Relaxed structures: amorphous SiO2/HfO2 with an oxide layer of 50% Al and 50% Tb

Each slab has the added oxide between SiO2 below and HfO2 above. Learned potentials melted, quenched and relaxed it. DFT then relaxed only its middle, for up to 12 steps.

A slab (Al4Hf24O108Si24Tb4), relaxed in r2SCAN:
164
Lattice="10.5 0 0 0 10.5 0 0 0 29" pbc="T T F"
O 8.038 7.598 5.323
O 9.515 9.741 5.346
O 1.297 8.131 5.408
O 1.614 5.299 5.526
O 1.598 0.231 5.573
O 8.597 4.931 5.708
O 2.584 2.646 5.822
O 6.602 9.758 5.802
Si 0.568 9.525 5.906
Si 8.099 9.102 5.953
Si 1.216 6.733 6.249
O 4.185 0.449 6.284
O 0.085 3.268 6.32
Si 1.607 3.85 6.33
Si 8.619 6.443 6.287
Si 2.69 1.112 6.405
O 10.165 6.702 6.688
Si 9.147 3.828 6.784
Si 5.559 10.349 6.942
O 7.977 2.748 6.95
O 0.426 9.484 7.532
O 2.138 6.81 7.584
O 8.351 9.051 7.564
O 6.371 1.012 7.689
O 7.773 6.522 7.66
O 2.039 4.202 7.849
O 2.243 1.185 7.975
O 9.152 0.88 8.15
Si 7.746 1.691 8.145
O 5.19 9.317 8.173
O 9.245 4.48 8.292
Si 9.56 9.828 8.32
Si 2.451 5.575 8.597
Si 8.066 5.465 8.84
O 4.051 5.562 8.842
O 6.657 4.666 8.919
Si 2.416 1.02 9.568
O 7.494 1.984 9.75
Si 4.879 9.726 9.707
O 3.951 0.561 9.829
Si 5.279 5.001 9.77
O 1.607 5.609 9.929
O 9.415 9.387 9.858
O 8.772 6.299 10.009
O 1.456 10.335 10.089
O 6.294 10.144 10.348
O 2.012 2.346 10.428
O 4.804 3.61 10.464
O 4.244 8.486 10.518
Si 6.993 0.971 10.93
O 1.086 7.817 10.86
O 5.771 5.956 11.043
Si 1.285 9.327 11.344
Si 1.538 6.243 11.414
Si 9.085 9.495 11.433
Si 9.01 6.502 11.577
O 8.203 0.302 11.782
Si 2.058 2.958 11.935
O 8.543 8.032 11.93
O 6.016 1.748 11.951
Si 5 3.004 11.964
Si 3.681 8.224 12.037
O 1.779 4.548 12.118
O 2.96 6.759 12.103
O 8.081 5.318 12.196
O 10.485 6.108 12.178
O 10.482 9.8 12.209
O 2.574 9.4 12.318
O 3.542 2.616 12.524
Si 6.485 5.488 12.458
O 0.899 2.371 12.949
O 5.724 4.129 12.898
O 4.779 8.41 13.153
O 6.554 6.48 13.732
Tb 0.403 4.539 14.026
Al 6.032 8.083 14.235
Al 0.239 1.497 14.348
O 6.999 9.519 14.574
O 4.224 0.753 14.746
O 8.685 4.309 14.799
O 1.896 5.837 14.832
O 0.99 0.062 14.904
O 9.02 1.235 14.877
O 9.5 7.637 14.883
O 0.311 2.856 15.487
O 2.693 8.324 15.489
Hf 5.956 0.414 15.562
Tb 9.098 9.674 15.69
Hf 2.796 10.24 15.693
Tb 7.996 6.183 15.773
Hf 0.832 7.308 15.774
O 5.767 7.493 15.883
Tb 3.848 6.255 16.017
Hf 8.844 2.925 16.108
O 6.724 2.174 16.166
O 4.74 4.344 16.475
O 10.243 5.736 16.537
O 4.79 9.875 16.788
O 0.235 8.817 16.985
O 7.454 10.246 17.274
O 7.582 4.234 17.415
O 2.073 6.7 17.453
O 2.091 0.389 17.57
Hf 5.741 3.213 17.555
O 7.739 7.469 17.577
O 1.937 3.461 17.656
Hf 5.844 8.487 17.873
Al 0.959 2.07 18.139
O 9.951 3.273 18.068
Hf 0.949 5.044 18.096
O 4.639 6.876 18.149
O 10.083 0.751 18.158
Al 0.555 9.726 18.436
O 4.692 1.811 18.535
Hf 8.267 0.192 19.1
Hf 3.396 0.502 19.216
Hf 3.034 7.415 19.217
O 4.335 9.167 19.217
Hf 8.464 4.062 19.279
O 9.795 5.657 19.263
Hf 8.631 7.303 19.325
O 9.619 9.089 19.363
O 7.529 2.137 19.453
O 7.063 9.02 19.627
O 1.798 9.09 19.56
O 1.755 1.734 19.7
O 7.246 5.636 19.726
O 1.962 5.744 19.736
O 3.089 0.339 21.331
O 8.339 0.339 21.335
O 3.087 3.839 21.333
O 8.339 3.838 21.337
O 3.089 7.339 21.329
O 8.341 7.337 21.335
O 0.561 0.339 21.523
O 5.811 0.339 21.527
O 0.559 3.839 21.527
O 5.809 3.837 21.527
O 0.56 7.339 21.526
O 5.813 7.337 21.526
Hf 1.675 2.09 21.814
Hf 6.927 2.089 21.819
Hf 1.674 5.59 21.814
Hf 6.926 5.587 21.817
Hf 1.676 9.089 21.812
Hf 6.927 9.088 21.817
Hf 4.339 0.337 22.917
Hf 9.592 0.337 22.918
Hf 4.338 3.836 22.918
Hf 9.589 3.838 22.921
Hf 4.339 7.337 22.914
Hf 9.59 7.338 22.919
O 0.237 2.087 23.341
O 3.044 2.09 23.289
O 5.486 2.087 23.344
O 8.296 2.09 23.294
O 0.236 5.589 23.342
O 3.043 5.593 23.288
O 5.484 5.586 23.339
O 8.294 5.59 23.293
O 0.238 9.089 23.34
O 3.045 9.092 23.287
O 5.486 9.087 23.34
O 8.295 9.091 23.292

A slab (Al4Hf24O108Si24Tb4), relaxed in r2SCAN:
164
Lattice="10.5 0 0 0 10.5 0 0 0 29" pbc="T T F"
O 3.55 8.438 5.296
O 6.117 7.909 5.358
O 8.722 7.001 5.529
O 0.806 8.001 5.491
O 2.307 5.9 5.738
Si 2.321 7.546 5.918
O 5.354 0.035 5.955
O 6.654 5.325 5.999
Si 4.986 8.916 5.983
Si 7.18 6.887 6.089
O 6.625 2.439 6.36
Si 10.06 7.42 6.395
O 7.717 10.283 6.824
Si 6.469 0.862 6.88
O 0.992 3.598 6.931
Si 6.401 3.985 6.941
Si 1.484 5.181 6.986
O 0.138 6.085 7.156
O 9.618 8.591 7.447
O 4.889 4.062 7.511
O 2.421 7.739 7.533
O 7.299 7.582 7.574
O 4.834 8.659 7.589
Si 8.091 9.01 7.811
O 7.447 4.266 8.14
O 2.571 5.163 8.212
Si 1.266 2.675 8.266
O 0.709 1.144 8.379
Si 3.432 8.661 8.383
O 2.777 10.134 8.376
O 6.251 1.048 8.505
O 2.889 2.609 8.457
Si 3.678 4.028 8.578
Si 1.552 0.101 9.26
O 7.889 9.54 9.295
O 0.528 3.42 9.526
Si 7.201 4.931 9.639
O 0.647 9.333 9.671
Si 6.869 0.191 9.811
O 3.66 8.236 9.884
O 5.882 5.871 10.002
O 4.116 4.032 10.131
O 8.509 5.726 10.144
O 6.817 3.627 10.505
O 2.088 0.714 10.674
O 7.739 1.187 10.708
O 5.916 9.866 10.827
Si 4.743 5.23 11.024
Si 0.109 3.611 11.078
O 9.87 7.727 11.212
Si 0.469 8.856 11.195
O 3.418 6.141 11.308
Si 3.306 7.726 11.348
O 0.211 5.186 11.447
Si 9.4 6.184 11.442
Si 7.629 2.61 11.452
O 9.122 3.178 11.485
O 1.873 8.296 11.819
Si 1.28 1.004 12.043
O 0.957 2.577 12.009
O 0.136 10.24 12.089
O 4.513 8.198 12.348
Si 5.419 9.627 12.359
O 5.281 4.963 12.535
O 4.437 0.323 12.633
O 6.875 2.538 12.844
O 8.615 6.198 12.817
O 1.917 0.73 13.496
Al 5.623 3.536 13.511
O 6.386 9.189 13.595
Al 3.593 1.016 13.936
O 4.253 2.607 14.14
Al 8.903 6.812 14.437
Tb 5.505 7.173 14.365
O 8.919 8.602 14.531
Tb 0.292 9.811 14.602
O 0.88 7.785 14.787
O 6.04 3.989 15.142
O 9.715 5.363 15.222
O 7.314 6.492 15.193
O 1.975 5.513 15.307
O 3.469 7.876 15.326
O 3.922 0.388 15.507
O 9.258 0.611 15.61
Hf 7.583 9.849 15.55
O 0.607 3.091 15.657
Si 2.024 7.121 15.674
O 6.505 0.966 15.811
Si 0.615 4.704 15.813
Hf 5.115 2.319 16.097
O 5.767 8.687 16.177
Al 4.085 9.339 16.256
Tb 7.739 4.589 16.383
O 1.178 10.469 16.563
Hf 0.007 1.607 16.896
O 1.815 7.383 17.276
O 3.62 2.622 17.438
O 0.538 5.046 17.383
O 8.121 9.067 17.357
O 6.368 3.154 17.504
O 4.895 6.471 17.716
O 9.038 2.897 17.753
O 7.631 6.209 17.934
O 3.608 9.521 17.933
Hf 6.349 7.85 18.023
Tb 1.363 9.401 18.508
O 10.006 0.295 18.668
O 1.011 2.492 18.739
O 6.295 9.901 18.762
Hf 1.211 6.12 18.875
O 10.284 7.514 19.118
Hf 8.297 9.93 19.221
Hf 3.062 2.644 19.253
Hf 6.352 2.896 19.4
Hf 4.232 6.162 19.549
Hf 8.775 6.246 19.539
O 4.919 1.493 19.586
Hf 9.744 2.948 19.565
Hf 4.492 9.991 19.635
O 4.99 4.288 19.731
O 2.506 4.727 19.788
O 10.291 4.858 19.79
O 5.18 7.924 19.806
O 2.542 0.675 19.921
O 2.454 7.607 19.858
O 7.788 1.309 19.96
O 7.807 4.313 20.001
O 7.78 8.006 19.95
O 3.727 2.74 21.619
O 8.976 2.737 21.617
O 3.728 6.229 21.618
O 8.977 6.234 21.617
O 3.731 9.729 21.613
O 8.983 9.731 21.617
O 1.197 2.732 21.808
O 6.448 2.734 21.811
O 1.199 6.231 21.808
O 6.449 6.232 21.814
O 1.203 9.732 21.816
O 6.454 9.73 21.806
Hf 2.314 0.984 22.098
Hf 7.566 0.984 22.094
Hf 2.318 4.483 22.1
Hf 7.567 4.483 22.1
Hf 2.318 7.981 22.096
Hf 7.569 7.981 22.099
Hf 4.98 2.732 23.204
Hf 10.229 2.732 23.202
Hf 4.98 6.23 23.205
Hf 10.231 6.231 23.203
Hf 4.982 9.73 23.197
Hf 10.23 9.731 23.205
O 0.874 0.984 23.627
O 3.683 0.985 23.569
O 6.124 0.979 23.619
O 8.931 0.986 23.57
O 0.878 4.48 23.626
O 3.684 4.489 23.578
O 6.128 4.479 23.629
O 8.935 4.489 23.575
O 0.879 7.98 23.625
O 3.687 7.983 23.568
O 6.129 7.984 23.626
O 8.937 7.984 23.575

A slab (Al4Hf24O108Si24Tb4), relaxed in r2SCAN:
164
Lattice="10.5 0 0 0 10.5 0 0 0 29" pbc="T T F"
O 10.174 3.996 5.417
O 0.719 6.55 5.485
O 10.313 9.225 5.578
O 7.575 3.194 5.719
O 9.475 1.37 5.808
O 2.319 4.42 5.796
O 6.128 1.006 5.895
Si 0.816 5 6.049
Si 9.132 2.937 6.126
O 4.923 3.544 6.07
Si 0.765 8.012 6.189
O 2.261 8.677 6.249
O 4.152 6.164 6.338
Si 6.217 2.586 6.396
Si 10.264 0.127 6.462
O 5.412 8.695 6.472
O 3.888 0.28 6.648
Si 3.755 4.588 6.568
O 1.303 0.606 6.678
Si 5.433 10.312 6.789
Si 2.505 10.096 7.051
Si 4.936 7.294 7.214
O 0.504 5.069 7.647
O 9.269 3.171 7.73
O 6.242 6.45 7.661
O 0.287 7.834 7.733
O 9.679 10.195 7.925
O 6.409 2.52 8.021
O 3.454 4.271 8.132
O 8.171 8.088 8.083
O 6.099 10.469 8.272
Si 9.75 4.507 8.515
O 4.032 7.667 8.518
Si 9.619 8.668 8.483
O 8.523 5.543 8.641
O 2.544 9.824 8.643
Si 7.463 6.754 8.654
Si 6.594 1.3 9.083
Si 3.423 8.788 9.543
Si 3.316 4.25 9.724
O 8.04 0.966 9.792
O 10.332 4.003 9.91
O 2.36 2.956 10.027
O 9.678 9.195 10.036
O 6.677 6.712 10.09
O 0.138 1.364 10.238
O 4.861 4.509 10.246
O 5.497 1.507 10.276
O 4.588 9.551 10.35
Si 9.411 0.305 10.432
O 2.495 5.477 10.406
Si 0.801 2.858 10.581
O 2.541 8.034 10.674
Si 5.736 5.692 10.982
Si 4.869 0.367 11.257
Si 2.914 6.64 11.437
O 4.561 6.606 11.731
O 6.779 4.968 11.952
O 9.256 0.113 12.086
O 3.539 0.735 12.069
O 0.755 3.181 12.125
O 6.069 0.019 12.31
O 9.737 7.867 12.662
O 2.252 6.566 12.899
Si 9.368 9.332 13.132
Si 7.265 4.819 13.505
O 8.897 4.6 13.577
Al 2.912 0.747 13.67
Tb 10.084 2.625 13.819
Si 6.469 10.222 13.829
Tb 10.498 6.307 13.897
O 7.874 9.307 13.887
O 6.381 3.657 14.144
O 6.936 6.265 14.172
O 1.536 1.651 14.292
O 10.42 9.825 14.269
Tb 3.613 7.679 14.447
O 2.541 9.674 14.423
O 5.528 9.082 14.502
O 6.665 1.034 14.727
O 3.987 1.549 14.763
Al 5.367 2.619 15.094
O 1.417 7.611 15.17
Si 1.13 9.218 15.2
Hf 7.05 7.754 15.378
O 9.182 7.182 15.534
O 8.927 2.314 15.631
O 0.68 3.904 15.551
Hf 2.36 2.595 15.848
O 4.049 3.728 15.885
O 5.066 7.1 15.969
Al 7.538 1.424 16.355
O 6.043 2.382 16.733
O 0.814 9.709 16.689
O 7.969 10.237 16.895
O 0.816 1.815 17.195
Hf 9.892 3.39 17.161
O 7.42 7.683 17.335
O 3.365 8.858 17.441
Hf 9.393 7.031 17.535
O 3.395 1.78 17.612
O 8.792 5.057 17.576
O 3.279 5.366 17.662
Hf 9.838 0.243 17.797
O 8.547 1.973 17.912
Hf 4.742 3.713 17.918
Hf 4.492 7.098 17.891
O 5.763 5.514 18.247
Hf 4.524 10.422 18.162
O 0.737 6.681 18.407
O 9.643 8.825 18.431
O 0.838 3.704 18.761
O 5.509 8.642 18.773
O 6.259 0.508 18.921
Tb 1.626 8.774 18.991
Hf 7.48 9.087 18.992
Hf 1.928 1.914 19.119
O 6.249 3.264 19.191
Hf 7.473 5.036 19.228
Hf 2.014 5.335 19.168
O 0.739 0.33 19.292
Al 7.451 1.881 19.434
O 3.312 0.138 19.631
O 3.358 3.569 19.58
O 8.322 6.958 19.568
O 3.205 7.069 19.621
O 8.575 0.236 19.663
O 8.639 3.509 19.764
O 2.119 1.844 21.283
O 7.37 1.847 21.287
O 2.111 5.33 21.286
O 7.36 5.33 21.288
O 2.117 8.834 21.285
O 7.369 8.834 21.286
O 4.644 1.839 21.48
O 9.893 1.836 21.477
O 4.636 5.338 21.487
O 9.887 5.333 21.482
O 4.64 8.835 21.481
O 9.894 8.831 21.474
Hf 3.529 0.089 21.769
Hf 8.78 0.083 21.768
Hf 3.523 3.587 21.773
Hf 8.77 3.583 21.773
Hf 3.523 7.086 21.773
Hf 8.775 7.082 21.77
Hf 0.861 1.835 22.865
Hf 6.112 1.839 22.87
Hf 0.856 5.331 22.869
Hf 6.107 5.336 22.873
Hf 0.86 8.831 22.865
Hf 6.11 8.836 22.867
O 2.151 0.087 23.234
O 7.403 0.088 23.234
O 2.147 3.585 23.243
O 7.397 3.587 23.248
O 2.148 7.084 23.24
O 7.4 7.084 23.238
O 4.963 0.087 23.295
O 10.212 0.081 23.293
O 4.956 3.587 23.302
O 10.206 3.582 23.299
O 4.958 7.09 23.303
O 10.209 7.084 23.298

A slab (Al4Hf24O108Si24Tb4), relaxed in r2SCAN:
164
Lattice="10.5 0 0 0 10.5 0 0 0 29" pbc="T T F"
O 3.506 0.895 5.283
O 6.03 0.002 5.41
O 0.724 1.404 5.433
O 8.492 1.073 5.511
O 3.828 8.836 5.722
Si 4.524 10.298 5.946
Si 2.151 1.126 6.166
Si 9.848 1.529 6.29
O 7.426 4.479 6.339
O 1.508 7.546 6.284
Si 7.138 0.727 6.356
O 4.62 3.964 6.395
O 1.972 4.996 6.492
O 9.909 5.659 6.574
O 9.697 3.078 6.697
Si 2.565 8.672 6.766
O 6.497 2.115 6.926
O 1.912 10.171 6.888
Si 6.124 3.7 6.998
Si 8.919 4.444 7.045
Si 0.924 6.165 6.957
O 2.488 2.455 7.062
Si 3.104 3.962 7.062
O 7.571 10.186 7.539
O 4.598 0.019 7.584
O 9.974 0.565 7.604
O 3.237 8.404 8.241
Si 8.942 10.105 8.422
O 6.092 4.233 8.541
O 3.309 4.565 8.528
O 0.801 6.593 8.527
O 8.658 4.427 8.664
O 9.435 8.549 8.656
Si 4.135 9.627 8.869
Si 0.161 7.769 9.45
Si 7.336 4.232 9.579
O 5.37 9.209 9.728
O 3.124 0.086 9.772
O 1.135 9.004 9.819
O 8.713 0.198 9.882
Si 3.642 5.021 10.1
O 7.386 5.607 10.394
O 7.138 2.886 10.456
O 2.261 5.797 10.464
O 4.844 6.175 10.502
Si 1.766 10.265 10.582
O 0.571 0.88 10.799
O 0.039 7.034 10.93
Si 9.533 0.495 11.224
Si 6.305 6.481 11.191
O 3.837 3.954 11.281
O 6.821 8.029 11.26
Si 5.864 9.354 11.269
O 6.511 0.335 11.395
Si 1.347 6.37 11.641
Si 7.122 1.822 11.694
O 8.72 1.638 12.002
O 2.121 9.992 12.145
O 4.72 9.089 12.341
O 9.611 9.736 12.251
O 2.394 7.218 12.56
O 1.032 5.1 12.677
O 6.517 5.971 12.744
O 8.929 4.708 12.856
Al 3.147 8.778 12.948
O 6.342 2.399 12.951
Tb 3.405 4.802 13.272
O 8.842 7.358 13.292
O 0.419 2.65 13.433
Si 10.364 4.162 13.462
Si 8.015 5.949 13.48
Si 8.967 8.956 13.59
Tb 1.078 0.554 13.876
O 7.659 9.595 14.206
Si 5.982 2.663 14.518
O 4.961 3.956 14.461
O 2.858 9.323 14.567
O 10.257 9.302 14.563
O 10.28 4.72 14.995
O 7.701 5.73 15.033
O 3.105 5.989 15.204
O 5.311 1.406 15.263
O 7.3 3.144 15.324
O 5.207 7.78 15.315
Tb 6.086 9.852 15.7
Tb 5.528 5.606 15.986
O 1.18 0.374 16.099
O 1.979 3.503 16.067
Hf 3.394 8.008 16.116
Al 0.461 9.177 16.177
Hf 1.383 5.436 16.253
O 1.349 7.666 16.255
Hf 8.597 4.257 16.385
O 9.962 2.85 17.124
Hf 1.552 1.995 17.249
O 9.981 5.581 17.363
O 4.055 9.392 17.414
O 6.653 0.486 17.477
O 4.678 4.006 17.471
O 7.36 5.572 17.494
O 9.87 9.151 17.516
O 4.295 6.721 17.635
O 6.994 8.271 17.988
O 3.369 1.475 18.113
Hf 5.513 2.163 18.055
O 7.475 3.034 18.066
O 2.048 5.472 18.085
Hf 8.954 7.296 18.277
Al 9.225 2.244 18.645
Al 5.518 7.489 18.655
O 0.475 1.329 18.825
Hf 3.811 4.888 19.093
O 0.306 7.188 19.155
Hf 3.713 10.246 19.246
Hf 7.069 10.054 19.255
O 8.67 0.748 19.351
Hf 7.181 4.692 19.377
Hf 0.313 5.238 19.411
Hf 10.472 9.955 19.365
O 5.448 0.854 19.612
O 5.569 6.01 19.602
O 8.655 6.044 19.735
O 1.919 9.432 19.664
O 5.379 3.474 19.783
O 9.178 3.613 19.789
O 1.966 3.883 19.837
O 5.235 8.81 19.797
O 8.777 8.798 19.845
O 0.147 4.829 21.478
O 3.632 4.829 21.479
O 7.137 4.828 21.474
O 0.146 10.08 21.482
O 3.641 10.078 21.486
O 7.144 10.079 21.488
O 0.146 2.302 21.681
O 3.644 2.302 21.679
O 7.148 2.303 21.676
O 0.14 7.554 21.674
O 3.639 7.553 21.68
O 7.141 7.553 21.671
Hf 1.894 3.42 21.967
Hf 5.394 3.418 21.96
Hf 8.897 3.417 21.963
Hf 1.89 8.67 21.967
Hf 5.391 8.67 21.97
Hf 8.892 8.67 21.966
Hf 0.146 0.831 23.07
Hf 3.645 0.833 23.07
Hf 7.147 0.835 23.07
Hf 0.14 6.084 23.064
Hf 3.637 6.08 23.064
Hf 7.139 6.083 23.059
O 1.891 4.79 23.441
O 5.387 4.789 23.429
O 8.89 4.792 23.43
O 1.893 10.039 23.442
O 5.394 10.04 23.443
O 8.899 10.04 23.44
O 1.897 1.982 23.497
O 5.398 1.982 23.49
O 8.895 1.983 23.497
O 1.886 7.233 23.494
O 5.392 7.23 23.492
O 8.887 7.232 23.491

A slab (Al4Hf24O108Si24Tb4), relaxed in r2SCAN:
164
Lattice="10.5 0 0 0 10.5 0 0 0 28" pbc="T T F"
O 3.889 1.062 5.144
O 4.682 3.587 5.06
O 5.248 6.187 5.137
O 7.399 4.626 5.172
O 4.439 8.883 5.234
O 2.062 2.992 5.497
O 0.279 1.008 5.577
Si 5.783 4.693 5.555
O 9.86 3.636 5.748
Si 3.622 2.554 5.783
O 8.658 9.953 5.833
O 9.553 6.292 5.906
Si 5.192 7.603 5.932
Si 4.602 10.347 5.941
O 6.201 0.14 6.109
Si 0.587 2.57 6.069
Si 8.778 4.847 6.072
O 6.732 8.081 6.209
O 0.325 8.695 6.343
Si 10.162 10.208 6.374
Si 7.301 9.563 6.612
Si 10.303 7.266 6.997
O 5.727 4.439 7.148
O 4.367 7.405 7.302
O 3.867 2.398 7.403
O 4.069 10.345 7.487
O 8.222 4.952 7.619
O 1.017 6.368 7.613
O 0.714 2.523 7.684
O 10.142 0.188 7.928
O 9.318 7.638 8.242
O 7.586 9.566 8.214
Si 6.739 4.906 8.305
Si 4.22 1.172 8.429
Si 10.347 1.604 8.695
O 6.021 6.227 8.827
Si 4.479 6.776 8.776
O 3.195 5.84 9.018
Si 1.629 6.239 9.099
O 5.594 1.555 9.246
Si 8.471 8.636 9.22
O 9.055 2.288 9.349
O 6.706 3.869 9.504
O 3.238 0.937 9.708
O 1.418 7.725 9.713
O 0.758 1.182 9.896
O 0.869 5.18 10.056
O 4.668 7.793 10.068
O 7.388 8.043 10.226
O 9.667 9.194 10.205
Si 6.03 2.673 10.368
Si 2.091 1.598 10.644
Si 0.312 8.198 10.796
Si 8.867 2.721 10.915
O 9.061 4.346 10.999
Si 6.029 7.688 11.036
O 2.264 3.084 11.102
O 7.354 2.287 11.308
Si 10.343 5.293 11.305
O 9.965 6.885 11.382
O 5.053 3.246 11.488
O 6.226 6.337 11.836
O 9.877 2.058 11.963
O 1.751 0.733 12.052
O 1.145 8.689 12.063
O 5.785 8.956 12.128
O 0.404 4.879 12.798
Si 0.336 1.158 12.902
Tb 6.453 4.461 12.915
Tb 3.191 3.297 13.048
Tb 3.168 9.684 13.008
O 4.087 1.27 13.258
O 10.076 10.348 13.374
O 4.408 5.018 13.579
Si 6.296 8.77 13.702
O 8.451 4.275 13.853
O 7.717 8.053 13.912
Hf 10.464 8.438 13.857
O 0.992 2.057 14.063
Si 9.878 4.901 14.116
O 4.925 8.002 14.276
O 9.674 6.52 14.442
O 1.866 8.381 14.402
O 6.365 10.185 14.502
Al 4.81 6.264 14.699
Hf 5.112 1.131 14.943
O 6.001 2.901 14.987
O 6.528 5.888 15.054
O 3.539 10.182 15.15
Al 8.028 6.904 15.292
O 0.041 4.167 15.418
O 2.759 3.432 15.464
Al 1.134 2.687 15.71
O 10.038 9.019 15.66
O 3.395 6.444 15.755
Hf 3.097 8.478 16.03
Tb 6.922 4.168 16.589
O 7.67 8.007 16.68
O 1.069 1.158 16.796
O 8.676 5.768 16.761
O 5.226 0.652 16.972
Hf 2.915 4.763 16.961
O 1.147 5.993 17.063
Al 10.164 4.71 17.237
O 8.382 0.221 17.263
O 4.941 5.161 17.266
O 4.787 8.311 17.263
Hf 10.356 9.943 17.272
O 8.984 3.269 17.536
O 1.103 3.58 17.543
O 1.756 8.77 17.497
Hf 6.535 9.515 17.46
O 3.415 3.03 18.221
O 6.527 2.779 18.304
Hf 8.326 6.978 18.444
Hf 5.092 6.719 18.533
O 9.94 8.302 18.499
Hf 4.873 1.712 18.63
Hf 8.288 1.762 18.579
Hf 1.611 1.938 18.642
Hf 1.168 7.147 18.63
O 3.095 6.186 18.918
O 6.672 8.125 18.931
O 3.099 0.61 19.027
O 10.245 0.878 19.015
O 6.801 5.63 18.951
O 10.069 5.696 18.969
O 6.594 0.354 19.067
O 1.393 3.961 20.616
O 4.892 3.96 20.615
O 8.387 3.962 20.618
O 1.403 9.211 20.612
O 4.904 9.21 20.617
O 8.398 9.212 20.613
O 1.396 1.24 20.806
O 4.897 1.238 20.813
O 8.396 1.242 20.809
O 1.397 6.489 20.81
O 4.899 6.49 20.812
O 8.398 6.49 20.811
Hf 3.146 0.126 21.096
Hf 6.647 0.126 21.099
Hf 10.146 0.127 21.091
Hf 3.147 5.376 21.097
Hf 6.646 5.375 21.1
Hf 10.146 5.376 21.099
Hf 1.393 2.711 22.199
Hf 4.893 2.714 22.201
Hf 8.393 2.712 22.203
Hf 1.4 7.964 22.198
Hf 4.901 7.963 22.202
Hf 8.4 7.963 22.199
O 3.141 1.568 22.621
O 6.645 1.565 22.627
O 10.145 1.565 22.623
O 3.142 4.011 22.573
O 6.636 4.008 22.576
O 10.139 4.008 22.572
O 3.148 6.819 22.621
O 6.651 6.816 22.627
O 10.15 6.817 22.626
O 3.151 9.262 22.573
O 6.652 9.259 22.575
O 10.149 9.259 22.565

A slab (Al4Hf24O108Si24Tb4), relaxed in r2SCAN:
164
Lattice="10.5 0 0 0 10.5 0 0 0 29" pbc="T T F"
O 6.337 0.711 5.347
O 6.951 3.549 5.277
O 4.456 2.57 5.648
O 8.089 6.135 5.603
O 9.718 8.455 5.66
Si 6.037 2.273 5.789
O 7.079 8.586 5.829
O 1.895 8.942 5.811
O 0.237 0.528 5.954
Si 7.242 4.876 6.25
Si 8.378 7.651 6.195
O 2.039 2.406 6.285
O 3.613 6.975 6.339
Si 0.393 9.435 6.253
O 4.548 9.423 6.319
Si 6.135 9.835 6.269
O 5.799 5.492 6.643
Si 3.227 8.515 6.667
O 9.952 2.892 6.775
Si 0.662 1.818 6.86
Si 3.451 2.865 6.904
O 3.433 4.455 7.186
Si 4.321 5.8 7.209
O 6.229 2.314 7.386
O 8.01 4.345 7.594
O 8.595 7.397 7.782
O 6.647 10.227 7.766
O 0.296 9.447 7.866
Si 8.977 3.139 8.058
O 2.76 8.645 8.241
O 3.767 2.085 8.321
Si 6.831 1.205 8.387
O 0.946 1.65 8.471
O 8.358 1.677 8.489
O 4.397 6.359 8.706
Si 1.286 8.733 8.928
O 0.512 7.299 9.105
Si 9.394 7.573 9.197
O 9.798 3.466 9.403
O 5.934 1.429 9.723
Si 4.589 2.36 9.697
O 4.955 3.932 9.671
Si 0.242 2.206 9.825
Si 4.922 5.495 10.035
O 9.188 8.995 10.004
O 8.846 6.409 10.132
O 1.215 9.512 10.34
O 9.996 1.011 10.62
O 6.404 5.819 10.572
O 1.347 2.865 10.762
Si 10.203 9.912 10.926
O 3.77 2.014 11.044
O 3.942 5.73 11.317
Si 7.784 6.258 11.298
Si 2.354 2.225 11.827
O 7.427 7.671 12.043
O 8.478 5.228 12.323
O 1.879 0.794 12.436
O 5.098 9.13 12.499
O 10.043 9.749 12.507
Si 4.025 5.895 12.92
Si 6.171 8.083 12.967
O 2.313 3.211 13.094
O 2.649 6.671 13.324
O 5.408 6.681 13.357
Tb 3.448 10.126 13.525
O 9.467 3.188 13.708
Si 9.294 4.823 13.689
O 4.399 4.599 13.838
Tb 0.091 0.827 13.861
O 4.4 1.481 13.897
O 0.285 5.479 13.861
O 8.172 0.939 14.054
Al 3.635 3.044 14.171
Si 1.443 6.456 14.428
O 6.834 8.557 14.429
O 0.686 7.863 14.749
Al 8.169 2.565 14.759
Al 7.98 9.911 14.788
O 8.259 5.189 14.87
O 6.516 3.025 15.112
O 1.869 0.004 15.205
Tb 6.152 5.152 15.333
O 9.616 9.783 15.429
O 4.369 9.729 15.698
O 2.236 6.119 15.781
Tb 5.384 1.348 15.891
O 3.509 2.905 15.898
Si 10.319 8.425 15.991
O 5.087 7 16.122
Al 5.758 8.644 16.081
O 6.977 10.138 16.231
O 8.876 2.496 16.35
O 9.075 7.515 16.49
Hf 2.637 10.161 16.982
Hf 3.513 6.403 17.304
O 0.825 8.788 17.276
O 4.718 4.689 17.402
O 4.075 1.078 17.704
O 1.61 1.469 17.7
Hf 3.084 3.058 17.814
O 7.342 4.955 17.78
O 6.454 8.382 17.84
O 6.652 1.509 17.945
O 3.472 8.416 17.884
O 2.116 4.842 17.972
Hf 8.207 2.969 18.087
Hf 8.134 6.859 18.175
Hf 7.794 10.189 18.156
O 9.147 1.04 18.698
O 9.867 6.334 18.918
O 8.989 8.727 18.922
O 9.915 3.446 18.988
Hf 0.481 1.523 19.332
Hf 5.702 4.835 19.266
O 4.399 6.466 19.279
Hf 0.427 8.309 19.331
O 4.404 3.127 19.393
Hf 0.743 4.928 19.397
Hf 5.08 8.39 19.447
Hf 5.255 1.263 19.467
O 1.237 10.121 19.75
O 6.923 6.622 19.837
O 4.206 10.111 19.831
O 6.748 10.152 19.828
O 1.746 3.085 19.867
O 6.971 3.236 19.86
O 1.645 6.768 19.875
O 0.44 1.4 21.493
O 5.689 1.401 21.5
O 0.44 4.901 21.494
O 5.69 4.9 21.5
O 0.441 8.4 21.495
O 5.691 8.4 21.499
O 2.968 1.395 21.695
O 8.216 1.396 21.695
O 2.968 4.896 21.693
O 8.216 4.897 21.694
O 2.969 8.396 21.691
O 8.218 8.395 21.695
Hf 1.855 3.146 21.978
Hf 7.104 3.146 21.984
Hf 1.855 6.646 21.977
Hf 7.104 6.646 21.984
Hf 1.856 10.146 21.979
Hf 7.105 10.145 21.984
Hf 4.441 1.394 23.084
Hf 9.693 1.395 23.079
Hf 4.44 4.895 23.084
Hf 9.692 4.895 23.08
Hf 4.44 8.394 23.082
Hf 9.693 8.394 23.081
O 0.487 3.147 23.45
O 3.295 3.146 23.506
O 5.736 3.147 23.458
O 8.547 3.146 23.506
O 0.488 6.648 23.452
O 3.295 6.645 23.505
O 5.736 6.649 23.457
O 8.547 6.645 23.508
O 0.487 10.149 23.451
O 3.296 10.145 23.506
O 5.736 10.147 23.456
O 8.548 10.145 23.507
